Relaxed surfaces of GaSbTi4O12 (P21212)

Miller indices refer to the conventional cell with roughly a = 4.9 Å, b = 13.6 Å, c = 5.5 Å. A slab's termination, or an adsorbate's site, needn't be the most stable one. Unless it was free, the lattice is the bulk crystal's, which may come from another functional.

A (031) slab (6 Ga, 72 O, 6 Sb and 24 Ti atoms), relaxed in r2SCAN:
108
Lattice="4.9426 0 0 0 21.4648 0 0 0 24.1763" pbc="T T F"
O 3.407 3.432 7.336
O 1.472 14.144 7.39
O 1.524 6.974 7.469
O 3.426 10.539 7.466
O 3.429 17.738 7.463
O 1.506 21.294 7.466
O 4.109 0.795 8.083
O 0.876 4.387 8.106
O 4.124 7.95 8.088
O 0.849 11.487 8.094
O 4.086 15.132 8.117
O 0.851 18.689 8.098
Sb 4.857 2.631 8.204
Ga 0.088 13.245 8.206
Ti 0.118 6.173 8.251
Ti 4.833 9.77 8.285
Ti 4.794 16.88 8.268
Ti 0.137 20.432 8.29
O 1.63 2.074 8.895
O 3.328 5.697 8.942
O 1.67 9.218 8.918
O 3.331 12.79 8.879
O 3.288 19.991 8.906
Ti 2.455 0.303 8.965
Ti 2.516 7.502 8.953
Ti 2.456 11.04 8.952
Sb 2.427 14.602 9.009
O 1.64 16.417 8.956
Ti 2.481 18.228 8.977
Ga 2.505 4.001 9.062
O 4.085 17.36 9.848
O 4.061 3.076 9.907
O 0.85 6.614 9.873
O 4.112 10.219 9.866
O 0.856 13.768 9.905
O 0.845 20.952 9.857
O 3.294 7.7 10.841
O 3.311 14.829 10.818
O 1.616 18.414 10.815
O 3.296 0.507 10.854
O 1.606 4.101 10.871
O 1.639 11.223 10.874
Ti 0.026 3.245 11.639
Sb 4.892 6.9 11.629
Ti 0.044 10.449 11.635
Ti 0.038 14.018 11.642
Ga 0.036 17.51 11.577
O 0.826 1.545 11.677
O 4.078 5.11 11.687
O 0.833 8.698 11.691
O 4.122 12.283 11.679
O 0.876 15.806 11.68
O 4.104 19.435 11.672
Ti 4.847 21.162 11.663
Ti 2.497 1.085 12.537
O 3.297 2.785 12.499
Ti 2.376 4.633 12.513
O 1.633 6.36 12.505
O 3.347 9.989 12.497
Ti 2.509 11.777 12.535
O 1.651 13.512 12.497
Ti 2.516 15.346 12.542
O 3.304 17.097 12.485
Sb 2.421 18.895 12.547
O 1.607 20.685 12.489
Ga 2.507 8.285 12.599
O 4.077 0.229 13.305
O 0.825 3.824 13.322
O 4.11 14.572 13.302
O 0.823 18.095 13.335
O 4.088 7.381 13.362
O 0.84 10.966 13.359
O 1.59 1.254 14.269
O 3.317 4.843 14.319
O 1.613 8.435 14.328
O 3.328 12.027 14.271
O 1.641 15.576 14.31
O 3.321 19.181 14.303
Ga 0.034 0.329 15.114
Ti 4.926 4.028 15.212
Ti 0.01 7.567 15.2
O 4.111 9.378 15.22
Sb 4.898 11.193 15.167
Ti 4.927 14.755 15.224
Ti 0.044 18.293 15.224
O 0.857 20.098 15.234
O 4.101 2.256 15.281
O 0.817 5.804 15.271
O 0.859 13.005 15.297
O 4.141 16.578 15.258
Ti 2.608 5.363 15.886
Ti 2.323 8.915 15.908
Ti 2.362 16.025 15.892
Ti 2.589 19.622 15.925
Sb 2.386 1.699 15.972
Ga 2.559 12.55 15.971
O 1.637 3.535 16.094
O 3.322 7.106 16.078
O 1.614 10.663 16.06
O 3.321 14.308 16.082
O 1.653 17.845 16.088
O 3.347 21.408 16.07
O 3.978 4.501 16.71
O 0.958 8.057 16.714
O 0.955 15.256 16.711
O 3.995 18.821 16.708
O 0.935 0.898 16.84
O 3.943 11.651 16.787

A (010) slab (2 Ga, 24 O, 2 Sb and 8 Ti atoms), relaxed in r2SCAN:
36
Lattice="4.9426 0 0 0 5.5261 0 0 0 28.1346" pbc="T T F"
O 3.352 3.682 7.361
O 0.891 4.66 7.381
Ti 4.752 3.536 8.434
Ti 2.308 4.821 8.413
O 1.617 3.478 9.486
O 4.077 4.832 9.482
O 1.64 0.761 9.564
O 4.121 2.018 9.553
Ga 0.04 0.484 10.676
Sb 2.514 2.184 10.661
O 3.333 0.717 11.73
O 0.851 2.021 11.721
O 3.347 3.488 11.882
O 0.884 4.773 11.913
Ti 0.042 3.27 12.935
Ti 2.436 5.05 12.949
O 1.675 3.467 13.964
O 4.139 4.806 13.96
O 1.668 0.72 14.175
O 4.146 2.059 14.171
Ti 4.907 0.476 15.185
Ti 2.513 2.256 15.2
O 3.356 0.753 16.222
O 0.876 2.038 16.253
O 3.322 3.505 16.413
O 0.861 4.809 16.405
Sb 0.043 3.342 17.473
Ga 2.511 5.042 17.459
O 4.088 2.048 18.648
O 1.65 3.508 18.582
O 4.111 4.765 18.57
O 1.606 0.694 18.653
Ti 4.78 0.706 19.722
Ti 2.281 1.99 19.7
O 3.362 0.866 20.753
O 0.881 1.844 20.774

A (131) slab (8 Ga, 96 O, 8 Sb and 32 Ti atoms), relaxed in r2SCAN with the first 60 atoms held:
144
Lattice="7.414 0 0 2.4711 17.5512 0 0 0 25.7573" pbc="T T F"
O 7.542 4.236 10.775
O 3.406 10.059 10.785
O 6.746 15.895 10.783
Sb 6.612 2.54 11.179
Ti 4.641 5.466 11.192
Ti 2.503 8.356 11.209
Ga 7.939 11.264 11.242
Ti 5.835 14.243 11.187
Ti 3.748 17.103 11.24
O 5.342 1.035 11.346
O 4.541 12.76 11.34
O 1.259 6.891 11.382
O 4.933 3.6 11.54
O 4.097 15.286 11.524
Ti 6.961 7.998 11.647
O 8.24 9.395 11.553
Ga 3.594 2.152 11.657
Ti 1.579 5.034 11.721
Sb 4.921 10.876 11.72
Ti 2.772 13.814 11.719
Ti 8.206 16.749 11.68
O 2.745 0.426 12.115
O 6.036 6.301 12.119
O 1.968 12.15 12.143
O 2.151 3.216 12.338
O 5.492 9.035 12.321
O 8.791 14.895 12.343
O 2.469 17.3 12.626
O 3.317 5.58 12.672
O 6.6 11.449 12.684
O 6.991 2.557 13.1
O 2.895 8.409 13.075
O 6.155 14.295 13.074
O 8.082 4.981 13.421
O 7.303 16.686 13.435
O 3.991 10.832 13.463
O 4.247 1.916 13.637
O 7.525 7.739 13.647
O 3.451 13.575 13.645
Sb 3.317 0.22 14.04
Ti 2.54 11.923 14.049
Ti 1.346 3.146 14.054
Ti 6.622 6.036 14.071
Ga 4.644 8.944 14.104
Ti 7.867 14.783 14.102
O 5.378 4.571 14.244
O 8.66 10.44 14.202
O 4.518 16.266 14.208
O 1.638 1.28 14.402
O 4.945 7.075 14.414
O 8.216 12.967 14.386
Ti 3.666 5.678 14.509
Ti 4.911 14.429 14.542
Ga 2.77 17.383 14.519
Ti 5.698 2.714 14.583
Sb 1.626 8.556 14.582
Ti 6.891 11.494 14.581
O 2.741 3.981 14.981
O 6.087 9.83 15.005
O 9.336 15.658 14.977
O 2.809 1.359 7.442
O 2.141 12.966 7.431
O 6.127 7.198 7.468
O 3.913 3.724 7.687
O 7.141 9.574 7.723
O 3.367 6.446 7.78
O 3.073 15.438 7.81
O 7.493 0.581 7.853
O 6.682 12.3 7.868
O 1.117 3.385 8.311
Sb 2.491 4.823 8.347
Ti 4.285 1.981 8.399
O 8.187 5.866 8.376
Ti 7.595 7.949 8.353
O 4.437 9.239 8.35
Ti 5.859 10.763 8.383
Ga 3.624 13.693 8.426
O 7.75 15.075 8.353
Ti 9.235 16.499 8.363
O 7.295 17.547 8.417
O 4.127 11.714 8.527
Ti 1.461 1.414 8.627
Ti 4.76 7.297 8.624
Sb 8.189 13.162 8.736
Ga 6.938 4.479 8.944
Ti 2.905 10.284 8.972
Ti 6.163 16.173 9.015
O 6.021 2.785 9.212
O 1.905 8.675 9.152
O 5.224 14.489 9.188
O 5.426 5.527 9.468
O 8.778 11.335 9.494
O 4.651 17.2 9.49
O 3.237 2.097 9.816
O 6.548 7.939 9.845
O 2.386 13.778 9.916
O 6.166 10.705 10.22
O 9.424 16.584 10.238
O 2.833 4.869 10.251
O 3.896 7.306 10.546
O 7.229 13.169 10.538
O 0.685 1.445 10.568
O 6.323 0.929 15.208
O 2.258 6.716 15.22
O 5.549 12.571 15.215
O 7.484 3.304 15.522
O 3.331 9.141 15.526
O 6.625 14.978 15.487
O 7.084 6.083 15.842
O 3.772 0.195 15.919
O 2.922 11.937 15.885
O 4.82 2.702 16.279
O 8.123 8.532 16.314
O 4.03 14.372 16.311
O 7.555 11.227 16.571
O 4.293 5.431 16.686
O 3.446 17.113 16.672
Ti 3.232 3.701 16.791
Ti 6.607 9.657 16.773
Sb 2.475 15.448 16.829
Ti 5.583 0.926 17.096
Ga 1.464 6.678 17.176
Ti 4.794 12.541 17.177
O 2.153 2.333 17.332
Ti 7.739 3.346 17.345
O 5.38 8.117 17.265
O 8.699 13.989 17.342
O 1.76 4.782 17.407
Sb 5.951 6.207 17.399
Ti 3.567 9.109 17.402
Ti 1.937 11.965 17.396
Ga 6.911 15.007 17.39
Ti 2.762 0.199 17.463
O 5.071 10.592 17.477
O 8.318 16.482 17.454
O 6.956 1.767 17.894
O 6.109 13.408 17.926
O 6.418 4.413 18.027
O 2.862 7.608 17.956
O 2.298 10.307 18.021
O 5.59 16.145 18.07
O 4.222 0.993 18.286
O 3.362 12.682 18.303
O 7.443 6.892 18.379

A (101) slab (6 Ga, 72 O, 6 Sb and 24 Ti atoms), relaxed in r2SCAN:
108
Lattice="7.414 0 0 0 13.6343 0 0 0 25.4163" pbc="T T F"
O 7.079 1.759 7.249
O 7.122 6.154 7.199
O 7.096 10.767 7.246
O 2.642 7.948 7.792
O 2.602 3.488 7.886
O 2.6 12.551 7.857
Ti 1.14 2.435 8.126
O 4.389 5.507 8.1
Ga 1.219 6.893 8.054
O 4.336 10.118 8.116
Ti 1.158 11.475 8.139
O 4.34 1.027 8.152
Ti 5.77 2.074 8.537
Sb 5.843 6.665 8.541
Ti 5.803 11.126 8.507
O 7.323 8.002 8.886
O 7.322 12.519 8.916
O 7.341 3.465 8.981
Ti 3.308 8.978 9.108
O 1.622 1.047 9.238
O 1.635 10.076 9.222
Ti 3.38 4.476 9.27
O 1.665 5.56 9.273
Sb 3.318 13.577 9.393
O 4.772 7.849 9.631
O 4.779 3.274 9.744
O 4.819 12.37 9.715
O 6.311 1.228 10.061
O 6.34 10.293 10.061
O 6.39 5.762 10.163
Ti 0.514 4.572 10.431
Ti 0.39 9.017 10.443
Ga 0.348 13.613 10.367
O 2.055 7.999 10.602
O 2.058 12.526 10.567
O 2.093 3.452 10.654
O 3.679 1.162 10.99
O 3.778 5.746 10.983
O 3.706 10.301 10.99
Ti 5.415 2.334 11.469
Ti 5.337 11.331 11.483
Ga 5.437 6.743 11.556
O 6.846 3.483 11.695
O 6.866 8.027 11.69
O 6.813 12.554 11.699
O 0.937 1.016 11.947
Ti 2.485 11.241 11.935
Ti 2.442 2.206 12.014
O 0.971 5.578 11.994
O 0.963 10.086 11.973
Sb 2.524 6.778 12.064
O 4.094 12.341 12.429
O 4.133 3.273 12.508
O 4.157 7.865 12.525
O 5.728 1.048 12.891
O 5.752 10.09 12.909
O 5.792 5.523 12.987
O 1.509 3.269 13.444
Ti 0.029 9.023 13.402
O 1.5 12.395 13.422
Sb 7.361 13.595 13.352
Ti 7.4 4.424 13.481
O 1.534 7.833 13.469
O 3.019 1.21 13.727
O 3.072 5.736 13.717
O 3.04 10.3 13.721
Ti 4.548 4.514 13.933
Ti 4.47 9.151 13.947
Ga 4.448 13.56 13.86
O 6.179 3.484 14.426
O 6.207 7.979 14.426
O 6.107 12.563 14.434
O 0.416 1.182 14.814
O 0.413 5.709 14.849
O 0.378 10.269 14.762
Ti 2.081 2.2 14.973
Ga 2.123 6.796 15.049
Ti 1.958 11.389 14.985
O 3.495 12.579 15.254
O 3.545 3.476 15.355
O 3.574 8.046 15.355
O 5.067 5.553 15.701
O 5.106 10.091 15.673
O 5.114 1.032 15.785
Sb 6.567 6.76 16.023
Ti 6.505 11.293 16.146
O 0.806 12.377 16.144
O 0.836 3.259 16.194
O 0.849 7.864 16.179
Ti 6.577 2.161 16.309
O 2.545 10.282 16.435
O 2.563 1.185 16.53
O 2.563 5.702 16.5
Ti 4.082 4.308 16.909
Ti 4.116 8.891 16.88
Sb 4.043 13.482 16.875
O 5.549 3.3 17.3
Ti 1.313 4.657 17.277
O 5.546 7.844 17.265
Ti 1.331 9.253 17.29
O 5.497 12.324 17.316
Ga 1.252 0.076 17.362
O 7.284 10.305 17.53
O 7.243 1.131 17.624
O 7.286 5.734 17.559
O 2.789 3.95 18.17
O 2.806 8.576 18.167
O 2.763 12.971 18.217

A (121) slab (8 Ga, 96 O, 8 Sb and 32 Ti atoms), relaxed in r2SCAN with the first 60 atoms held:
144
Lattice="7.414 0 0 -0.8239 15.4979 0 0 0 28.6124" pbc="T T F"
O 0.128 3.51 11.656
Ti 4.641 4.796 11.839
O 1.259 6.232 11.763
Ti 6.961 7.369 11.819
O 0.713 0.74 11.971
O 6.155 13.821 12.058
O 6.6 10.951 12.2
O 5.492 8.512 12.29
Sb 6.612 1.917 12.366
Ti 1.579 4.469 12.439
O 4.933 3.027 12.526
O 6.036 5.787 12.597
O 5.342 0.469 12.809
O 3.451 13.218 12.753
Ga 3.594 1.624 12.908
Ti 0.453 14.49 12.979
O 2.895 8.036 13.147
O 3.991 10.489 13.081
O 3.317 5.182 13.273
O 2.151 2.797 13.381
Ti 2.54 11.669 13.455
Ti 4.911 14.224 13.477
O 0.802 12.757 13.594
O 2.745 0.014 13.677
O 0.111 7.483 13.832
O 1.246 10.24 13.879
O 0.668 4.731 14.119
Ga 4.644 8.752 14.059
Ti -0.523 11.347 14.057
O 6.991 2.29 14.252
O 6.588 14.94 14.305
O 5.496 12.524 14.471
Ti 6.622 5.888 14.564
Sb 1.626 8.459 14.601
O 4.945 6.973 14.709
O 6.087 9.789 14.78
O 4.247 1.758 14.897
O 5.378 4.48 15.004
Ti 1.346 3.045 15.08
Ti 3.666 5.617 15.06
O 4.008 14.486 15.212
O 2.86 12.069 15.299
O 3.305 9.2 15.441
O 2.197 6.761 15.531
Sb 3.317 0.166 15.607
Ti 5.698 2.718 15.68
O 1.638 1.275 15.767
O 2.741 4.036 15.838
O 0.156 11.467 15.994
O 1.223 14.216 16.05
Ga -0.525 15.371 16.149
Ti 4.572 12.739 16.22
O 0.696 8.737 16.322
O 7.014 6.284 16.388
O 0.022 3.43 16.514
O 6.27 1.045 16.622
Ti 6.658 9.918 16.696
Ti 1.615 12.472 16.718
O 4.921 11.006 16.835
O 6.04 13.76 16.918
O -0.575 11.084 7.252
O -0.31 8.209 7.602
O 4.056 10.055 7.729
O 6.187 5.751 7.791
Ti 5.782 9.398 8.08
O 3.41 5.08 8.244
Sb 0.751 11.771 8.375
Ti 0.206 6.706 8.541
O 4.575 7.846 8.491
O 3.939 2.44 8.704
Ti 3.012 8.94 8.785
O 2.235 12.842 8.774
O 2.847 0.093 8.918
O 0.793 4.652 8.974
Ti 4.853 5.983 8.958
Sb 2.506 3.649 9.147
O 1.935 7.451 9.085
O 1.412 10.148 9.127
O 1.148 2.204 9.379
O -0.675 14.806 9.428
Ti 4.32 0.918 9.735
Ga 6.982 3.398 9.817
O 6.104 9.759 9.856
O -0.274 12.165 9.921
O 6.62 6.912 10.029
Ti 1.522 0.361 10.081
O 5.456 4.488 10.109
O 4.11 14.443 10.151
Ti 5.789 13.538 10.321
O 6.052 1.772 10.366
O 4.492 11.966 10.534
O 3.441 9.195 10.576
Ti 2.76 13.128 10.728
O 3.937 6.429 10.84
O 2.84 4.032 11
Ga 0.577 10.449 10.959
O 3.24 1.242 11.092
O 1.378 14.251 11.21
Ti 2.569 7.508 11.4
O 0.852 8.67 11.419
Sb 4.928 10.251 11.381
O 1.992 11.547 11.482
O 4.216 5.733 17.073
O 5.359 8.503 17.081
O 4.809 3.003 17.332
Ga 1.332 6.906 17.305
O 3.752 0.477 17.45
Ti 3.621 9.692 17.413
O 3.342 13.208 17.521
O 2.232 10.85 17.703
Sb 5.714 6.737 17.808
O 2.699 8.04 18.027
Ti 3.37 4.123 18.125
O 1.711 5.222 18.084
O 0.919 0.016 18.289
Ti 0.4 3.76 18.256
O 0.708 12.778 18.433
Ti 5.541 1.437 18.475
O 2.042 2.777 18.474
O -0.411 10.285 18.479
O 6.394 5.05 18.693
O 0.012 7.438 18.69
Sb 6.555 13.901 18.789
Ti 2.709 0.779 18.952
O 6.867 2.448 19.162
O 4.25 9.747 19.235
O 4.987 15.035 19.211
Ga 3.591 13.591 19.42
O 4.745 7.047 19.514
O 5.363 12.554 19.514
O 4.178 1.676 19.625
Ti 1.435 11.201 19.657
O 3.977 4.439 19.771
Ti 3.093 8.192 19.811
O 2.224 14.811 19.851
Ti 6.023 10.519 19.991
O 1.725 9.425 20.183
Ga 5.408 5.419 20.284
O 2.784 12.151 20.253
Ti 0.236 7.619 20.557
O -0.024 11.501 20.727
O 2.025 7.063 20.754
O 6.448 9.019 20.907
O 6.732 6.198 21.235
